Relaxed point defects in Sc3AlC2 (P63/mmc)

Each is one defect in a periodic cell, named by the atoms that it adds and removes. Nearby atoms may have rearranged, and its site needn't be the most stable one. Unless it was free, the lattice is the bulk crystal's, which may come from another functional.

One Al vacancy (Al17C36Sc54, net moment 9.6 μB), relaxed in r2SCAN:
107
Lattice="-9.9359 0 0 4.9679 -8.6047 0 0 0 20.6952" pbc="T T T"
Sc 0 0 0.068
C 0 -7.653 1.383
C -1.659 -4.778 1.383
C 1.659 -4.778 1.383
C -3.322 -7.655 1.516
C 3.322 -7.655 1.516
C -4.968 -4.779 1.457
C -6.623 -1.913 1.457
C -3.313 -1.913 1.457
C 0 -1.9 1.516
Sc -1.628 -6.676 2.487
Sc 1.628 -6.676 2.487
Sc 0 -3.856 2.487
Sc -6.643 -3.835 2.514
Sc -3.293 -3.835 2.514
Sc -4.968 -0.935 2.514
Sc -4.968 -6.645 2.555
Sc -8.239 -0.98 2.555
Sc -1.697 -0.98 2.555
Al -1.366 -8.218 5.174
Al 1.366 -8.218 5.174
Al -2.832 -5.679 5.174
Al 0 -5.736 5.174
Al 2.832 -5.679 5.174
Al -1.466 -3.313 5.174
Al 1.466 -3.313 5.174
Al -4.968 -2.868 5.174
Sc -4.968 -6.645 7.793
Sc -6.643 -3.835 7.834
Sc -3.293 -3.835 7.834
Sc -8.239 -0.98 7.793
Sc -1.697 -0.98 7.793
Sc -4.968 -0.935 7.834
Sc -1.628 -6.676 7.86
Sc 1.628 -6.676 7.86
Sc 0 -3.856 7.86
C -3.322 -7.655 8.831
C 3.322 -7.655 8.831
C 0 -1.9 8.831
C -4.968 -4.779 8.89
C -6.623 -1.913 8.89
C -3.313 -1.913 8.89
C 0 -7.653 8.964
C -1.659 -4.778 8.964
C 1.659 -4.778 8.964
Sc 0 0 10.28
Sc -6.624 -5.732 10.352
Sc -3.312 -5.732 10.352
Sc 0 -5.736 10.402
Sc -8.276 -2.871 10.352
Sc -4.968 -2.868 10.355
Sc -1.66 -2.871 10.352
Sc -6.62 -0.002 10.352
Sc -3.316 -0.002 10.352
C -4.968 -6.692 11.73
C -8.28 -0.956 11.73
C -1.656 -0.956 11.73
C -1.657 -6.693 11.824
C 1.657 -6.693 11.824
C -6.626 -3.825 11.816
C -3.31 -3.825 11.816
C 0 -3.823 11.824
C -4.968 -0.954 11.816
Sc -3.336 -7.662 12.835
Sc 3.336 -7.662 12.835
Sc 0 -1.885 12.835
Sc 0 -7.656 12.912
Sc -4.968 -4.802 12.871
Sc -1.662 -4.777 12.912
Sc 1.662 -4.777 12.912
Sc -6.642 -1.902 12.871
Sc -3.294 -1.902 12.871
Al -6.404 -6.051 15.521
Al -3.532 -6.051 15.521
Al 0 -5.736 15.521
Al -4.968 -2.868 15.521
Al -8.443 -2.52 15.521
Al -1.493 -2.52 15.521
Al -7.007 -0.033 15.521
Al -2.929 -0.033 15.521
Al 0 0 15.521
Sc 0 -7.656 18.131
Sc -1.662 -4.777 18.131
Sc 1.662 -4.777 18.131
Sc -3.336 -7.662 18.208
Sc 3.336 -7.662 18.208
Sc -4.968 -4.802 18.172
Sc -6.642 -1.902 18.172
Sc -3.294 -1.902 18.172
Sc 0 -1.885 18.208
C -1.657 -6.693 19.219
C 1.657 -6.693 19.219
C -6.626 -3.825 19.227
C -3.31 -3.825 19.227
C 0 -3.823 19.219
C -4.968 -0.954 19.227
C -4.968 -6.692 19.313
C -8.28 -0.956 19.313
C -1.656 -0.956 19.313
Sc 0 -5.736 20.641
Sc -6.624 -5.732 20.691
Sc -3.312 -5.732 20.691
Sc -8.276 -2.871 20.691
Sc -4.968 -2.868 20.687
Sc -1.66 -2.871 20.691
Sc -6.62 -0.002 20.691
Sc -3.316 -0.002 20.691
